Relaxed surfaces of HgTaS2 (R-3m)

Miller indices refer to the conventional cell with roughly a = 3.4 Å, c = 29.1 Å. A slab's termination, or an adsorbate's site, needn't be the most stable one. Unless it was free, the lattice is the bulk crystal's, which may come from another functional.

A (0001) slab (2 Hg, 4 S and 2 Ta atoms), relaxed in r2SCAN+rVV10 with the first 3 atoms held:
8
Lattice="3.3436 0 0 -1.6718 2.8956 0 0 0 29.7002" pbc="T T F"
Hg 0 0 13.407
S 0 1.93 16.294
Ta 1.672 0.965 17.828
S 0 0 7.455
Ta 0 1.93 8.983
S 1.672 0.965 10.516
S 0 0 19.364
Hg 0 1.93 22.249

A (0001) slab (4 Hg, 8 S and 4 Ta atoms), relaxed in r2SCAN+rVV10:
16
Lattice="3.3436 0 0 0 5.7913 0 0 0 32.5871" pbc="T T F"
Hg 0 0.087 7.51
S 0 1.95 10.321
S 1.672 4.837 10.332
Ta 1.672 0.981 11.845
Ta 0 3.876 11.87
S 0 0.018 13.387
S 1.672 2.908 13.396
Hg 0 1.929 16.307
Hg 1.672 4.827 16.28
S 1.672 0.947 19.2
S 0 3.849 19.191
Ta 1.672 2.881 20.717
Ta 0 5.776 20.742
S 0 1.919 22.255
S 1.672 4.806 22.266
Hg 1.672 0.878 25.077
